Cu3Cd2AsO6 (C2/m)

This crystal was built from Ag3Cd2BiO6 (C2/m; itself a constructed crystal) by replacing Bi by As, then replacing Ag by Cu.

Method
Structure relaxed by r2SCAN in our DFT code. Also run on that structure: the hybrid HSE06 (our DFT code). Relaxed separately: PBEsol (our DFT code) and the machine-learned potential MACE-MPA-0.

Computing times, on virtual CPUs of a shared AMD EPYC server
Method | k-points | One run
r2SCAN (our DFT code) | 7×7×6 | 1.7 min on 1 CPU
r2SCAN (GPAW) | 7×7×6 | not given
PBEsol (our DFT code) | 7×7×6 | 69 s on 1 CPU
r2SCAN+D3(BJ) (our DFT code) | 7×7×6 | 80 s on 1 CPU
HSE06 (our DFT code) | 4×4×3 | 58 s on 2 CPUs
HSE12s (our DFT code) | 4×4×3 | 61 s on 2 CPUs
MACE-MPA-0 | n/a | under 1 s on 1 CPU
One run is the wall time to compute the 12-atom cell from scratch, at fixed geometry with those k-points, plus any analysis of its bands, orbitals and charges, which differs between methods.

Properties
Property | Method and value
Band gap (eV) | r2SCAN gives 0.42, HSE06 gives 1.47, PBEsol gives 0.11
Formation energy (eV/atom) | r2SCAN gives −1.018, PBEsol gives −0.899, MACE-MPA-0 gives −1.011
Volume per atom (Å³) | r2SCAN gives 13.00, PBEsol gives 12.94, MACE-MPA-0 gives 13.74
Bulk modulus (GPa) | MACE-MPA-0 gives 106
Highest phonon at Γ (cm⁻¹) | PBEsol gives 688, MACE-MPA-0 gives 617

In r2SCAN the gap is indirect; the valence edge is mainly Cu d.

Stability
At 0 K, PBEsol finds almost no stiffness against one strain.

Structure
The crystal is monoclinic (C2/m). Its primitive cell in POSCAR format:
Cu3Cd2AsO6
1.0
-4.9186 2.7975 0.0134
4.9186 2.7975 0.0134
0 -2.0449 -5.6771
O Cu Cd As
6 3 2 1
Direct
0.1552 0.1552 0.3208
0.8448 0.8448 0.6792
0.7065 0.4314 0.3191
0.2935 0.5686 0.6809
0.5686 0.2935 0.6809
0.4314 0.7065 0.3191
0 0 0
0.6297 0.3703 0
0.3703 0.6297 0
0.8323 0.1677 0.5
0.1677 0.8323 0.5
0.5 0.5 0.5